Relaxed point defects in Sr6Nb2O11 (P1)

Each is one defect in a periodic cell, named by the atoms that it adds and removes. Nearby atoms may have rearranged, and its site needn't be the most stable one. Unless it was free, the lattice is the bulk crystal's, which may come from another functional.

Rh in place of one Sr atom (Nb12O66RhSr35, charge -1), loosely relaxed in r2SCAN:
114
Lattice="-0.0371 -10.2997 0.1003 -8.9412 5.1522 0.0105 3.2375 -2.0101 -19.0383" pbc="T T T"
O -3.78 -8.1 -17.76
O 2.206 -8.079 -17.794
O -4.055 -3.799 -17.807
O -0.772 -2.946 -17.793
O -1.073 -8.882 -17.712
O 1.96 -3.722 -17.749
O 0.031 -5.744 -17.589
O 2.891 -10.896 -17.488
O -3.014 -0.621 -17.48
Sr -5.59 -0.631 -17.293
Sr 0.361 -0.642 -17.32
Sr -2.607 -5.796 -17.247
Nb -2.618 1.098 -16.559
Nb 0.359 -4.075 -16.535
Nb -5.595 -4.045 -16.527
Sr 0.285 -7.431 -15.658
Sr -5.62 2.908 -15.71
Sr -2.591 -2.324 -15.463
O -2.262 -7.545 -15.362
O -1.227 -4.547 -15.436
O -5.146 -2.405 -15.417
O 0.733 -2.442 -15.383
O -4.246 0.833 -15.404
O 1.728 -9.528 -15.35
O 1.553 -5.154 -15.285
O -4.363 -5.122 -15.31
O -1.365 0.077 -15.31
Sr 0.503 -0.575 -13.8
Sr -5.516 -0.52 -13.809
Sr -2.591 -5.736 -13.608
Sr -5.545 -4.006 -13.354
Sr -2.623 1.222 -13.354
Sr 0.259 -4.089 -13.308
O -3.245 -1.15 -13.291
O -0.249 -6.846 -13.214
O -6.092 -6.598 -13.225
O -2.139 -3.504 -12.966
O 1.246 -9.178 -12.163
O -4.962 1.292 -12.175
Nb -2.205 -1.887 -11.864
O -6.045 -2.051 -11.836
Nb 0.885 -7.258 -11.734
O -0.231 -2.222 -11.69
Nb -5.205 -7.116 -11.611
O -4.486 -5.141 -11.555
O -1.582 -0.004 -11.553
O -3.143 -7.251 -11.503
O 1.176 -5.315 -11.351
O -3.26 -2.107 -10.308
Sr -5.433 -0.21 -10.272
O -6.46 3.088 -10.334
Sr 0.545 -10.54 -10.203
O 0.091 -7.761 -10.114
Rh -3.483 -5.927 -9.927
Sr -5.344 -3.589 -9.845
Sr -2.291 -8.718 -9.713
Sr 0.427 -3.682 -9.726
O -3.725 -4.488 -8.348
O -2.901 -6.99 -8.192
O -5.903 -1.792 -8.237
O -0.046 -1.778 -8.228
O -3.871 0.267 -8.23
O -6.641 0.947 -8.218
O -6.919 -4.859 -8.133
O -0.792 -9.381 -7.979
O -0.741 -4.953 -7.975
Sr -2.56 -1.906 -7.859
Sr 0.515 -7.159 -7.753
Sr -5.529 -7.05 -7.815
Nb -2.42 -5.378 -7.059
Nb -5.484 -0.184 -7.053
Nb 0.447 -10.51 -6.956
Sr -2.559 -8.849 -6.175
Sr -5.484 -3.704 -6.229
Sr 0.494 -3.64 -6.226
O -2.208 -3.711 -5.941
O -4.308 -1.393 -5.92
O -5.079 1.399 -5.868
O -7.258 3.739 -5.945
O 0.908 -8.901 -5.765
O -1.413 -6.61 -5.836
O -4.052 -5.791 -5.839
O -1.027 -0.654 -5.785
O -7.037 -0.636 -5.847
Sr -5.487 -6.948 -4.307
Sr 0.443 -6.946 -4.309
Sr -2.52 -1.815 -4.337
Sr -2.474 -5.339 -3.791
O -5.866 -4.455 -3.758
O -0.002 -4.442 -3.841
Sr -5.408 -0.176 -3.782
O -2.936 0.685 -3.824
Sr 0.567 -10.499 -3.727
O -7.329 2.894 -2.853
O -4.369 -2.186 -2.762
O -1.422 -7.353 -2.747
Nb 0.032 -3.354 -2.277
O -6.925 -1.607 -2.259
O -0.926 -1.613 -2.273
Nb -2.976 -8.502 -2.192
O -3.965 -6.765 -2.227
Nb -5.922 -3.343 -2.226
O -7.704 -4.103 -1.69
O -1.754 -4.096 -1.748
O -4.716 1.055 -1.727
Sr -5.932 3.009 -0.797
Sr 0.012 -7.317 -0.734
O -5.008 -3.917 -0.679
Sr -2.952 -2.167 -0.73
O -7.989 1.247 -0.706
O -2.055 -9.059 -0.64
Sr -2.996 -5.489 -0.157
Sr -0.009 -0.314 -0.196
Sr -5.978 -0.312 -0.118

Rh in place of one Sr atom (Nb12O66RhSr35, charge -3), loosely relaxed in r2SCAN:
114
Lattice="-0.0371 -10.2997 0.1003 -8.9412 5.1522 0.0105 3.2375 -2.0101 -19.0383" pbc="T T T"
O 2.309 -8.088 -17.858
O -1.026 -8.931 -17.841
O -3.68 -8.016 -17.764
O -3.925 -3.76 -17.795
O 1.998 -3.74 -17.815
O -0.721 -2.925 -17.826
O -5.879 -5.744 -17.572
O -3.004 -0.542 -17.599
O 0.067 -5.75 -17.456
Sr 0.48 -0.621 -17.375
Sr -5.559 -0.623 -17.319
Sr -2.509 -5.752 -17.209
Nb -2.506 1.158 -16.607
Nb -5.522 -4.062 -16.548
Nb 0.451 -4.023 -16.484
Sr -2.543 -2.212 -15.807
Sr -5.503 2.953 -15.648
O 1.812 -9.632 -15.494
O -5.097 -2.401 -15.494
O 0.87 -2.354 -15.519
O -1.276 0.059 -15.48
O -2.064 -7.529 -15.38
Sr 0.442 -7.419 -15.361
O -1.192 -4.267 -15.426
O -4.114 0.846 -15.426
O -4.299 -5.098 -15.292
O 1.721 -5.069 -15.285
Sr -5.273 -0.679 -13.864
Sr 0.354 -0.592 -13.834
Sr -2.287 -5.305 -13.571
O -2.951 -1.208 -13.519
Sr -2.61 1.366 -13.362
O -6.383 3.493 -13.383
Sr -5.616 -4.169 -13.316
O -0.095 -6.238 -13.151
Sr 1.129 -3.932 -13.111
O 0.916 -8.673 -13.049
O -3.605 -6.85 -12.447
O -5.257 1.183 -12.326
O -3.324 -3.543 -12.122
O -0.561 -2.701 -11.914
Nb -2.305 -1.891 -11.865
Nb 0.92 -7.18 -11.767
O -6.053 -2.069 -11.823
O -1.31 -0.082 -11.743
Nb -5.411 -7.14 -11.586
O -5.965 -5.239 -11.191
O 1.151 -5.369 -10.996
Rh -3.316 -6.757 -10.362
O -6.652 2.613 -10.313
Sr 0.829 -10.579 -10.208
O 0.224 -8.065 -10.246
O -3.185 -1.471 -10.203
Sr -5.527 -0.037 -10.199
Sr -4.793 -3.542 -9.984
Sr -2.177 1.052 -9.743
Sr 0.224 -3.694 -9.64
O -3.014 -6.826 -8.335
O -0.135 -1.65 -8.311
O -5.851 -1.782 -8.225
O -6.881 -4.978 -8.058
O -6.755 0.905 -8.052
O -3.59 -4.012 -7.998
O -3.902 0.363 -8.049
Sr -5.52 -7.178 -7.865
Sr 0.531 -7.155 -7.866
O -0.748 -5.014 -7.917
O -0.774 -9.246 -7.813
Sr -2.562 -1.843 -7.642
Nb -2.494 -5.368 -7.089
Nb -5.522 -0.226 -6.997
Nb 0.456 -10.521 -6.924
Sr -5.464 -3.702 -6.271
Sr -2.581 -8.817 -6.087
Sr 0.473 -3.749 -6.129
O -4.084 -5.859 -5.892
O -7.345 3.668 -5.891
O -1.442 -6.623 -5.802
O -4.335 -1.407 -5.812
O -7.044 -0.729 -5.786
O -1.06 -0.671 -5.766
O -5.14 1.374 -5.758
O -7.976 -3.807 -5.701
O -2.088 -3.772 -5.742
Sr 0.437 -7.027 -4.312
Sr -5.498 -6.947 -4.3
Sr -2.518 -1.843 -4.263
Sr -2.437 -5.367 -3.81
O 0.125 -4.541 -3.757
Sr -5.426 -0.185 -3.769
O -2.891 0.681 -3.8
Sr 0.57 -10.529 -3.719
O -5.75 -4.453 -3.742
O -7.313 2.898 -2.824
O -1.382 -7.37 -2.706
O -4.348 -2.134 -2.67
Nb 0.063 -3.381 -2.264
O -0.895 -1.62 -2.277
Nb -2.943 -8.506 -2.178
O -3.923 -6.762 -2.224
Nb -5.864 -3.355 -2.208
O -6.906 -1.64 -2.247
O -1.744 -4.081 -1.771
O -4.701 1.078 -1.75
O -7.645 -4.137 -1.711
Sr -5.881 3.029 -0.8
O -2.01 -9.126 -0.655
Sr 0.081 -7.351 -0.729
Sr -2.897 -2.138 -0.691
O -7.977 1.225 -0.697
O -4.96 -3.919 -0.648
Sr -5.924 -0.308 -0.19
Sr -8.863 4.806 -0.201
Sr -2.935 -5.444 -0.102

Rh in place of one Sr atom (Nb12O66RhSr35, charge -2, atomic moments summing to 1 μB), loosely relaxed in r2SCAN:
114
Lattice="-0.0371 -10.2997 0.1003 -8.9412 5.1522 0.0105 3.2375 -2.0101 -19.0383" pbc="T T T"
O -3.764 -8.12 -17.765
O 2.22 -8.101 -17.798
O -4.035 -3.816 -17.797
O 1.965 -3.761 -17.782
O -0.756 -2.971 -17.817
O -1.06 -8.916 -17.735
O 0.029 -5.778 -17.585
O 2.911 -10.925 -17.496
O -3.002 -0.656 -17.478
Sr -2.594 -5.823 -17.256
Sr -5.576 -0.652 -17.296
Sr 0.374 -0.67 -17.338
Nb -2.6 1.067 -16.576
Nb -5.584 -4.075 -16.524
Nb 0.371 -4.098 -16.549
Sr 0.31 -7.453 -15.659
Sr -5.608 2.88 -15.699
O -1.218 -4.547 -15.455
Sr -2.586 -2.355 -15.481
O 1.73 -9.561 -15.375
O -2.226 -7.581 -15.382
O 0.754 -2.461 -15.421
O -5.14 -2.437 -15.42
O -4.238 0.793 -15.429
O 1.581 -5.166 -15.311
O -4.359 -5.149 -15.31
O -1.35 0.031 -15.34
Sr -5.507 -0.573 -13.814
Sr 0.504 -0.618 -13.82
Sr -2.564 -5.766 -13.619
Sr -2.642 1.151 -13.387
O -0.175 -6.767 -13.253
Sr -5.576 -4.051 -13.341
Sr 0.302 -4.1 -13.302
O -3.239 -1.223 -13.303
O -6.127 -6.63 -13.248
O -2.089 -3.552 -12.922
O 1.173 -9.158 -12.243
O -5.001 1.226 -12.227
Nb -2.182 -1.906 -11.856
O -3.134 -7.325 -11.771
O -6.051 -2.073 -11.796
Nb 0.887 -7.251 -11.737
O -0.199 -2.188 -11.732
Nb -5.192 -7.163 -11.636
O -4.58 -5.178 -11.554
O -1.611 -0.012 -11.533
O 1.149 -5.311 -11.313
O -6.472 2.953 -10.369
O -3.186 -2.155 -10.283
Sr -5.511 -0.148 -10.265
Sr 0.557 -10.511 -10.224
O 0.066 -7.766 -10.134
Rh -3.543 -6.012 -9.932
Sr -2.32 -8.642 -9.751
Sr -5.215 -3.587 -9.769
Sr 0.371 -3.653 -9.724
O -5.964 -1.741 -8.256
O -0.031 -1.735 -8.256
O -3.927 0.325 -8.252
O -6.725 0.955 -8.174
O -2.961 -6.917 -8.11
O -6.909 -4.857 -8.142
O -0.817 -9.352 -8.004
O -0.805 -4.904 -7.985
O -3.697 -4.012 -7.947
Sr -5.6 -7.091 -7.845
Sr 0.453 -7.106 -7.753
Sr -2.533 -1.804 -7.82
Nb -5.511 -0.177 -7.061
Nb 0.434 -10.476 -6.972
Nb -2.487 -5.262 -7.039
Sr -2.582 -8.754 -6.194
Sr 0.48 -3.659 -6.197
Sr -5.511 -3.65 -6.209
O -4.313 -1.359 -5.926
O -5.118 1.426 -5.87
O -7.306 3.762 -5.928
O 0.882 -8.876 -5.789
O -1.397 -6.558 -5.808
O -4.055 -5.737 -5.782
O -7.032 -0.657 -5.826
O -1.057 -0.606 -5.813
O -2.038 -3.728 -5.741
Sr 0.438 -6.963 -4.308
Sr -5.502 -6.919 -4.315
Sr -2.525 -1.778 -4.337
Sr -2.421 -5.339 -3.806
O 0.143 -4.492 -3.769
O -5.916 -4.432 -3.764
Sr -5.432 -0.164 -3.794
O -2.952 0.718 -3.844
Sr 0.545 -10.485 -3.74
O -4.377 -2.186 -2.764
O -7.324 2.945 -2.823
O -1.408 -7.368 -2.715
Nb 0.066 -3.356 -2.264
O -0.932 -1.619 -2.296
Nb -2.977 -8.504 -2.195
O -3.96 -6.767 -2.23
Nb -5.926 -3.345 -2.22
O -6.923 -1.615 -2.227
O -7.702 -4.115 -1.674
O -1.713 -4.107 -1.733
O -4.719 1.051 -1.728
Sr -5.912 3.015 -0.805
Sr 0.022 -7.344 -0.724
O -4.995 -3.942 -0.686
Sr -2.939 -2.183 -0.749
O -7.955 1.279 -0.683
O -2.058 -9.095 -0.645
Sr -2.977 -5.504 -0.169
Sr 0.003 -0.344 -0.208
Sr -5.967 -0.326 -0.129

Rh in place of one Sr atom (Nb12O66RhSr35, atomic moments summing to 1 μB), loosely relaxed in r2SCAN:
114
Lattice="-0.0371 -10.2997 0.1003 -8.9412 5.1522 0.0105 3.2375 -2.0101 -19.0383" pbc="T T T"
O -4.026 -3.708 -17.76
O -1.061 -8.808 -17.699
O -3.795 -8.072 -17.699
O 2.196 -8.069 -17.729
O 1.954 -3.713 -17.723
O -0.813 -2.97 -17.749
O 0.024 -5.724 -17.584
O 2.94 -10.869 -17.493
O -2.959 -0.553 -17.48
Sr -2.598 -5.766 -17.266
Sr -5.555 -0.639 -17.266
Sr 0.388 -0.624 -17.31
Nb 0.414 -4.077 -16.539
Nb -5.574 -4.029 -16.471
Nb -2.573 1.133 -16.538
Sr 0.348 -7.473 -15.709
Sr -2.572 -2.388 -15.664
Sr -5.478 2.923 -15.726
O -1.285 -4.601 -15.376
O 0.683 -2.455 -15.394
O -5.11 -2.388 -15.392
O 1.811 -9.552 -15.29
O -2.269 -7.428 -15.313
O 1.589 -5.16 -15.287
O -4.301 -5.102 -15.305
O -1.255 0.193 -15.327
O -4.156 0.828 -15.342
Rh -2.371 -5.76 -13.972
Sr 0.601 -0.607 -13.808
Sr -5.384 -0.548 -13.777
O -3.097 -1.453 -13.4
O -0.035 -7.009 -13.303
O -6.111 -6.745 -13.267
Sr 0.181 -4.304 -13.345
Sr -2.443 1.243 -13.349
Sr -5.216 -4.098 -13.209
O -2.258 -4.037 -12.674
O -3.105 -6.934 -12.251
O -4.585 1.192 -12.069
O 1.369 -9.255 -12.044
O -0.192 -2.29 -11.896
Nb -2.14 -2.078 -11.894
Nb -5.098 -7.179 -11.769
O -6.003 -2.001 -11.756
Nb 0.929 -7.337 -11.737
O -1.773 -0.21 -11.351
O 0.991 -5.374 -11.253
O -4.83 -5.377 -11.045
Sr -2.484 -5.266 -10.45
O -2.98 -2.66 -10.301
O -6.141 2.631 -10.346
Sr 0.419 -10.441 -10.159
O -0.165 -7.794 -10.242
Sr -5.647 -0.004 -10.228
Sr -2.51 -8.761 -9.679
Sr -5.441 -3.516 -9.689
Sr 0.511 -3.527 -9.723
O -3.087 -6.827 -8.345
O -0.993 -4.885 -8.264
O -0.074 -1.719 -8.261
O -3.97 0.263 -8.268
O -6.982 -4.852 -8.162
O -6.088 -1.688 -8.247
O -6.781 1.011 -8.075
O -0.892 -9.353 -8.022
O -3.827 -4.109 -8.026
Sr 0.353 -7.091 -7.817
Sr -5.594 -7.046 -7.806
Sr -2.575 -1.917 -7.828
Nb -2.589 -5.32 -7.081
Nb -5.558 -0.174 -7.016
Nb 0.381 -10.473 -6.94
Sr -5.565 -3.655 -6.193
Sr 0.406 -3.66 -6.235
Sr -2.605 -8.811 -6.147
O -1.407 -6.539 -5.929
O -2.122 -3.733 -5.862
O -4.364 -1.382 -5.92
O -5.095 1.428 -5.866
O -7.343 3.77 -5.941
O 0.819 -8.863 -5.803
O -4.101 -5.813 -5.834
O -7.07 -0.622 -5.795
O -1.1 -0.624 -5.815
Sr -5.552 -6.93 -4.285
Sr 0.409 -6.931 -4.31
Sr -2.555 -1.807 -4.333
Sr -2.449 -5.324 -3.808
O -5.942 -4.423 -3.771
O 0.056 -4.432 -3.797
Sr -5.439 -0.155 -3.769
O -2.946 0.704 -3.817
Sr 0.5 -10.461 -3.704
O -4.4 -2.173 -2.759
O -7.36 2.973 -2.801
O -1.423 -7.346 -2.733
Nb 0.028 -3.324 -2.257
O -0.964 -1.589 -2.271
Nb -2.988 -8.479 -2.187
O -3.967 -6.738 -2.24
Nb -5.95 -3.333 -2.22
O -6.945 -1.597 -2.231
O -1.762 -4.07 -1.754
O -7.723 -4.089 -1.66
O -4.743 1.102 -1.738
Sr -5.929 3.074 -0.777
Sr 0.009 -7.305 -0.69
O -5.012 -3.931 -0.693
Sr -2.984 -2.157 -0.742
O -8 1.294 -0.671
O -2.085 -9.044 -0.619
Sr -2.977 -5.469 -0.172
Sr -5.988 -0.271 -0.153
Sr -0.016 -0.303 -0.196

Rh in place of one Sr atom (Nb12O66RhSr35, charge +2, atomic moments summing to 1 μB), loosely relaxed in r2SCAN:
114
Lattice="-0.0371 -10.2997 0.1003 -8.9412 5.1522 0.0105 3.2375 -2.0101 -19.0383" pbc="T T T"
O -0.782 -3.118 -17.827
O -1.029 -8.853 -17.71
O -3.736 -8.168 -17.675
O 2.215 -8.091 -17.749
O 1.989 -3.728 -17.719
O -3.955 -3.704 -17.627
O 0.028 -5.818 -17.507
Sr -2.554 -5.801 -17.358
O -5.789 -5.737 -17.402
O -2.84 -0.685 -17.37
Sr 0.38 -0.731 -17.354
Sr -5.48 -0.587 -17.234
Nb 0.487 -4.138 -16.582
Nb -5.625 -3.941 -16.554
Nb -2.521 1.007 -16.565
Sr 0.271 -7.509 -15.616
Sr -2.584 -2.666 -15.568
Sr -5.16 -7.267 -15.514
O -1.264 -4.78 -15.352
O 0.343 -2.541 -15.398
O -5.135 -2.428 -15.351
O 1.953 -9.674 -15.267
O -2.361 -7.324 -15.283
O 1.65 -5.154 -15.274
O -1.105 0.466 -15.288
O -4.056 0.809 -15.304
O -3.965 -5.088 -14.99
Rh -2.314 -5.785 -14.024
Sr 0.554 -0.668 -13.868
Sr -5.324 -0.527 -13.736
Sr 0.257 -4.178 -13.365
O -3.024 -1.424 -13.435
O -6.217 3.393 -13.375
O -0.439 -6.744 -13.257
Sr -2.408 -9.015 -13.198
Sr -5.383 -4.066 -13.216
O -2.187 -4.086 -12.762
O -3.234 -6.796 -12.534
O 1.053 -9.12 -12.284
O -4.491 1.258 -11.97
O -0.202 -2.235 -11.888
Nb -2.131 -2.037 -11.888
Nb -5.206 -7.187 -11.768
Nb 0.759 -7.22 -11.795
O -6.154 -2.014 -11.805
O 0.98 -5.299 -11.312
O -1.836 -0.218 -11.283
O -4.916 -5.38 -11.1
Sr -2.522 -5.252 -10.467
O -3.025 -2.72 -10.374
O -6.245 2.646 -10.373
O -0.218 -7.697 -10.267
Sr 0.411 -10.392 -10.196
Sr -5.692 -0.009 -10.206
Sr -5.452 -3.489 -9.679
Sr 0.466 -3.512 -9.708
Sr -2.558 -8.762 -9.621
O -3.136 -6.782 -8.404
O -1.016 -4.885 -8.3
O -6.09 -1.667 -8.262
O -0.102 -1.665 -8.318
O -3.979 0.261 -8.272
O -6.992 -4.833 -8.205
O -6.787 1.019 -8.081
O -0.879 -9.302 -8.035
O -3.832 -4.083 -8.044
Sr 0.354 -7.066 -7.814
Sr -5.618 -7.03 -7.813
Sr -2.582 -1.908 -7.844
Nb -2.601 -5.31 -7.103
Nb 0.379 -10.456 -6.967
Nb -5.556 -0.162 -7.009
Sr 0.407 -3.656 -6.229
Sr -5.56 -3.645 -6.205
Sr -2.589 -8.809 -6.126
O -1.408 -6.53 -5.954
O -7.339 3.778 -5.977
O -4.099 -5.805 -5.853
O -2.117 -3.734 -5.882
O -4.364 -1.374 -5.92
O -5.08 1.429 -5.865
O 0.828 -8.862 -5.814
O -7.065 -0.609 -5.795
O -1.097 -0.619 -5.841
Sr -2.536 -1.817 -4.367
Sr -5.539 -6.928 -4.324
Sr 0.422 -6.937 -4.346
Sr -2.424 -5.332 -3.828
O -5.942 -4.441 -3.786
O 0.064 -4.445 -3.786
Sr -5.42 -0.149 -3.763
O -2.929 0.68 -3.793
Sr 0.516 -10.478 -3.722
O -4.381 -2.198 -2.789
O -7.325 2.936 -2.822
O -1.392 -7.374 -2.749
O -3.938 -6.78 -2.258
O -0.924 -1.618 -2.263
Nb -2.947 -8.504 -2.172
Nb -5.918 -3.356 -2.245
Nb 0.065 -3.346 -2.244
O -6.92 -1.621 -2.231
O -1.708 -4.112 -1.716
O -4.667 1.059 -1.651
O -7.68 -4.118 -1.636
Sr 0.047 -7.327 -0.786
Sr -2.949 -2.172 -0.815
Sr -5.891 3.059 -0.844
O -4.959 -3.968 -0.725
O -1.991 -9.018 -0.589
O -7.938 1.309 -0.637
Sr -2.985 -5.485 -0.195
Sr -5.962 -0.328 -0.15
Sr -8.9 4.832 -0.165

Rh in place of one Sr atom (Nb12O66RhSr35, charge +3, atomic moments summing to 1.8 μB), loosely relaxed in HSE06:
114
Lattice="-0.0371 -10.2997 0.1003 -8.9412 5.1522 0.0105 3.2375 -2.0101 -19.0383" pbc="T T T"
O 2.24 -8.104 -17.759
O 1.973 -3.763 -17.78
O -3.979 -3.729 -17.756
O -1.016 -8.914 -17.7
O -3.741 -8.109 -17.704
O -0.742 -2.953 -17.69
O -5.909 -5.723 -17.506
O -2.994 -0.567 -17.525
O -0.016 -5.726 -17.436
Sr -2.58 -5.79 -17.287
Sr -5.55 -0.651 -17.316
Sr 0.487 -0.63 -17.346
Nb -2.529 1.101 -16.593
Nb -5.525 -4.038 -16.526
Nb 0.473 -4.045 -16.511
Sr 0.439 -7.457 -15.652
Sr -2.539 -2.319 -15.74
Sr -5.441 2.896 -15.75
O -2.147 -7.511 -15.397
O -5.114 -2.406 -15.425
O 1 -2.442 -15.437
O 1.852 -9.583 -15.337
O 1.693 -5.158 -15.268
O -4.266 -5.091 -15.276
O -1.31 0.043 -15.313
O -4.046 0.833 -15.277
O -1.062 -4.294 -15.156
Sr 0.566 -0.653 -13.91
Sr -2.39 -5.688 -13.779
Sr -5.267 -0.604 -13.827
Sr -2.378 -8.972 -13.331
Sr -5.495 -4.051 -13.33
Sr 0.595 -4.113 -13.331
O -3.066 -1.904 -13.282
O -0.2 -6.9 -13.241
O -5.925 -6.758 -13.168
O 1.254 -9.228 -12.273
O -4.503 1.287 -12.009
O -6.03 -2.082 -11.855
Nb 0.931 -7.316 -11.779
O -0.299 -2.323 -11.793
Nb -2.194 -1.857 -11.664
Nb -5.079 -7.191 -11.589
O -2.942 -6.919 -11.491
O -1.637 -0.039 -11.531
O 1.176 -5.379 -11.332
O -2.211 -4.132 -11.226
O -4.676 -5.236 -11.14
O -6.349 2.812 -10.402
Sr 0.596 -10.545 -10.279
O 0.173 -7.922 -10.186
O -3.408 -1.763 -10.246
Sr -5.529 -0.109 -10.225
Rh -2.953 -5.389 -10.112
Sr 0.208 -3.812 -9.762
Sr -2.376 -8.632 -9.736
Sr -5.423 -3.43 -9.745
O -3.672 -6.626 -8.897
O -1.358 -5.585 -8.835
O -3.351 -4.078 -8.641
O -0.04 -1.759 -8.306
O -7.02 -4.803 -8.165
O -5.954 -1.755 -8.15
O -4.068 0.497 -8.179
O -6.957 0.835 -8.085
O -0.964 -9.392 -7.975
Sr 0.445 -7.192 -7.865
Sr -2.603 -1.734 -7.874
Sr -5.798 3.149 -7.942
Nb -2.606 -5.32 -7.149
Nb 0.347 -10.496 -7
Nb -5.581 -0.154 -6.994
O -1.505 -6.589 -6.216
O -4.222 -5.717 -6.236
O -2.095 -3.794 -6.175
Sr -5.73 -3.57 -6.176
Sr -2.595 1.337 -6.175
Sr 0.573 -3.565 -6.056
O -7.328 3.824 -5.966
O -4.31 -1.313 -5.941
O 0.759 -8.886 -5.809
O -1.083 -0.721 -5.84
O -5.219 1.452 -5.827
O -7.043 -0.651 -5.734
Sr -5.516 -6.869 -4.34
Sr 0.357 -6.924 -4.341
Sr -2.558 -1.812 -4.327
O -5.817 -4.429 -3.793
O -0.165 -4.442 -3.848
O -2.925 0.667 -3.794
Sr 0.529 -10.496 -3.731
Sr -5.431 -0.153 -3.724
Sr -2.512 -5.297 -3.626
O -7.351 2.804 -2.986
O -1.461 -7.331 -2.806
O -4.369 -2.186 -2.765
Nb 0.011 -3.349 -2.287
O -6.938 -1.641 -2.291
O -0.908 -1.626 -2.28
Nb -2.978 -8.497 -2.186
O -3.974 -6.767 -2.241
Nb -5.918 -3.337 -2.239
O -7.663 -4.143 -1.714
O -1.758 -4.089 -1.694
O -4.678 1.069 -1.696
O -7.978 1.274 -0.751
Sr -5.939 3.001 -0.832
O -2.012 -9.026 -0.669
Sr 0.028 -7.334 -0.742
O -5 -3.867 -0.688
Sr -2.959 -2.149 -0.72
Sr 0.026 -0.319 -0.195
Sr -2.996 -5.447 -0.076
Sr -5.955 -0.301 -0.146

Rh in place of one Sr atom (Nb12O66RhSr35, charge +2, atomic moments summing to 0.9 μB), loosely relaxed in HSE06:
114
Lattice="-0.0371 -10.2997 0.1003 -8.9412 5.1522 0.0105 3.2375 -2.0101 -19.0383" pbc="T T T"
O 2.242 -8.099 -17.766
O 1.969 -3.765 -17.791
O -3.982 -3.727 -17.762
O -1.018 -8.899 -17.7
O -3.739 -8.098 -17.7
O -0.743 -2.951 -17.698
O -5.912 -5.72 -17.504
O -2.988 -0.556 -17.53
O -0.013 -5.724 -17.442
Sr -2.574 -5.78 -17.258
Sr -5.544 -0.641 -17.308
Sr 0.485 -0.621 -17.339
Nb -2.527 1.113 -16.571
Nb -5.528 -4.031 -16.518
Nb 0.472 -4.041 -16.505
Sr -2.542 -2.31 -15.73
Sr -5.435 2.908 -15.73
Sr 0.427 -7.448 -15.639
O -2.158 -7.512 -15.373
O -5.119 -2.396 -15.429
O 0.999 -2.432 -15.445
O 1.849 -9.576 -15.338
O -4.262 -5.073 -15.271
O 1.691 -5.149 -15.267
O -1.307 0.049 -15.315
O -4.055 0.824 -15.285
O -1.064 -4.298 -15.164
Sr 0.556 -0.663 -13.883
Sr -5.263 -0.6 -13.805
Sr -2.39 -5.652 -13.689
Sr -2.384 -9.004 -13.274
Sr -5.491 -4.057 -13.309
Sr 0.58 -4.108 -13.311
O -3.07 -1.879 -13.291
O -0.194 -6.885 -13.231
O -5.917 -6.737 -13.166
O 1.248 -9.218 -12.278
O -4.536 1.275 -12.034
Nb 0.933 -7.314 -11.768
O -0.238 -2.268 -11.845
O -6.03 -2.087 -11.846
Nb -2.201 -1.954 -11.662
Nb -5.057 -7.179 -11.588
O -2.945 -6.961 -11.5
O -1.634 -0.089 -11.492
O 1.187 -5.378 -11.325
O -2.149 -4.048 -11.313
O -4.649 -5.23 -11.163
O -6.314 2.826 -10.384
Sr 0.583 -10.557 -10.294
O -3.432 -1.743 -10.256
O 0.169 -7.921 -10.179
Sr -5.521 -0.106 -10.229
Rh -2.927 -5.386 -10.094
Sr 0.166 -3.812 -9.798
Sr -5.383 -3.439 -9.752
Sr -2.381 -8.639 -9.731
O -3.618 -6.65 -8.804
O -1.317 -5.563 -8.791
O -3.345 -4.059 -8.612
O -0.055 -1.769 -8.3
O -7.017 -4.822 -8.156
O -4.071 0.479 -8.169
O -5.959 -1.769 -8.145
O -6.955 0.83 -8.095
O -0.958 -9.387 -7.965
Sr 0.437 -7.184 -7.864
Sr -2.617 -1.753 -7.885
Sr -5.77 3.146 -7.946
Nb -2.62 -5.348 -7.169
Nb 0.347 -10.504 -7.007
Nb -5.591 -0.161 -7.004
O -1.506 -6.591 -6.182
O -4.227 -5.735 -6.202
O -2.12 -3.807 -6.162
Sr -5.715 -3.587 -6.193
Sr -2.603 1.34 -6.191
Sr 0.532 -3.58 -6.111
O -7.348 3.799 -5.962
O -4.329 -1.327 -5.934
O 0.773 -8.897 -5.806
O -1.091 -0.715 -5.839
O -5.217 1.439 -5.824
O -7.059 -0.646 -5.742
Sr 0.358 -6.935 -4.357
Sr -2.564 -1.829 -4.35
Sr -5.53 -6.879 -4.349
O -0.145 -4.435 -3.862
O -5.821 -4.429 -3.797
O -2.925 0.668 -3.803
Sr 0.521 -10.499 -3.744
Sr -2.501 -5.309 -3.685
Sr -5.434 -0.157 -3.742
O -7.352 2.823 -2.963
O -1.457 -7.334 -2.812
O -4.373 -2.183 -2.77
O -3.971 -6.765 -2.258
Nb 0.007 -3.347 -2.298
O -6.94 -1.639 -2.297
O -0.917 -1.624 -2.291
Nb -2.98 -8.495 -2.196
Nb -5.921 -3.337 -2.245
O -7.671 -4.137 -1.726
O -1.77 -4.089 -1.731
O -4.684 1.071 -1.711
O -7.992 1.266 -0.757
Sr -5.937 3.004 -0.822
O -2.019 -9.025 -0.675
Sr 0.027 -7.329 -0.744
O -5.009 -3.867 -0.691
Sr -2.959 -2.148 -0.728
Sr 0.029 -0.315 -0.195
Sr -2.995 -5.442 -0.089
Sr -5.956 -0.297 -0.147
